Relaxed surfaces of Rh5Pt2 (R-3m)

Miller indices refer to the conventional cell with roughly a = 2.7 Å, c = 46.6 Å. A slab's termination, or an adsorbate's site, needn't be the most stable one. Unless it was free, the lattice is the bulk crystal's, which may come from another functional.

A (0001) slab (2 Pt and 5 Rh atoms), relaxed in RPBE:
7
Lattice="2.7497 0 0 -1.3749 2.3813 0 0 0 27.7331" pbc="T T F"
Pt 0 0 7.169
Rh 0 1.588 9.481
Rh 1.375 0.794 11.644
Rh 0 0 13.867
Rh 0 1.588 16.089
Rh 1.375 0.794 18.252
Pt 0 0 20.564

A (0001) slab with H added as an adsorbate (1 H, 8 Pt and 20 Rh atoms), relaxed in RPBE with the first 20 atoms held:
29
Lattice="5.4995 0 0 -2.7497 4.7627 0 0 0 27.7331" pbc="T T F"
Pt 0 0 5.919
Pt 2.75 0 5.919
Pt -1.375 2.381 5.919
Pt 1.375 2.381 5.919
Rh 0 1.588 8.231
Rh 2.75 1.588 8.231
Rh -1.375 3.969 8.231
Rh 1.375 3.969 8.231
Rh 1.375 0.794 10.394
Rh 4.125 0.794 10.394
Rh 0 3.175 10.394
Rh 2.75 3.175 10.394
Rh 0 0 12.617
Rh 2.75 0 12.617
Rh -1.375 2.381 12.617
Rh 1.375 2.381 12.617
Rh 0 1.588 14.839
Rh 2.75 1.588 14.839
Rh -1.375 3.969 14.839
Rh 1.375 3.969 14.839
Rh 1.369 0.79 17.023
Rh 4.131 0.79 17.023
Rh 0 3.175 16.999
Rh 2.75 3.182 17.023
Pt 2.75 0.001 19.322
Pt 1.376 2.381 19.322
Pt 4.124 2.381 19.322
Pt 0 0 19.449
H 0 0 21.013

A (0001) slab with H added as an adsorbate (1 H, 8 Pt and 20 Rh atoms), relaxed in RPBE with the first 20 atoms held:
29
Lattice="5.4995 0 0 -2.7497 4.7627 0 0 0 27.7331" pbc="T T F"
Pt 0 0 5.919
Pt 2.75 0 5.919
Pt -1.375 2.381 5.919
Pt 1.375 2.381 5.919
Rh 0 1.588 8.231
Rh 2.75 1.588 8.231
Rh -1.375 3.969 8.231
Rh 1.375 3.969 8.231
Rh 1.375 0.794 10.394
Rh 4.125 0.794 10.394
Rh 0 3.175 10.394
Rh 2.75 3.175 10.394
Rh 0 0 12.617
Rh 2.75 0 12.617
Rh -1.375 2.381 12.617
Rh 1.375 2.381 12.617
Rh 0 1.588 14.839
Rh 2.75 1.588 14.839
Rh -1.375 3.969 14.839
Rh 1.375 3.969 14.839
Rh 1.373 0.795 17.006
Rh 4.126 0.795 17.006
Rh 0 3.173 17.006
Rh 2.75 3.175 17.026
Pt 2.75 0 19.305
Pt 1.397 2.394 19.37
Pt 4.103 2.394 19.37
Pt 2.75 4.738 19.37
H 0 1.588 20.309

A (0001) slab with H added as an adsorbate (1 H, 8 Pt and 20 Rh atoms), relaxed in RPBE with the first 20 atoms held:
29
Lattice="5.4995 0 0 -2.7497 4.7627 0 0 0 27.7331" pbc="T T F"
Pt 0 0 5.919
Pt 2.75 0 5.919
Pt -1.375 2.381 5.919
Pt 1.375 2.381 5.919
Rh 0 1.588 8.231
Rh 2.75 1.588 8.231
Rh -1.375 3.969 8.231
Rh 1.375 3.969 8.231
Rh 1.375 0.794 10.394
Rh 4.125 0.794 10.394
Rh 0 3.175 10.394
Rh 2.75 3.175 10.394
Rh 0 0 12.617
Rh 2.75 0 12.617
Rh -1.375 2.381 12.617
Rh 1.375 2.381 12.617
Rh 0 1.588 14.839
Rh 2.75 1.588 14.839
Rh -1.375 3.969 14.839
Rh 1.375 3.969 14.839
Rh 1.376 0.794 17.008
Rh 4.123 0.794 17.008
Rh 0 3.175 17.011
Rh 2.75 3.174 17.008
Pt 0 0 19.293
Pt 2.75 0.024 19.377
Pt 1.396 2.369 19.377
Pt 4.104 2.369 19.377
H 0 3.175 20.311
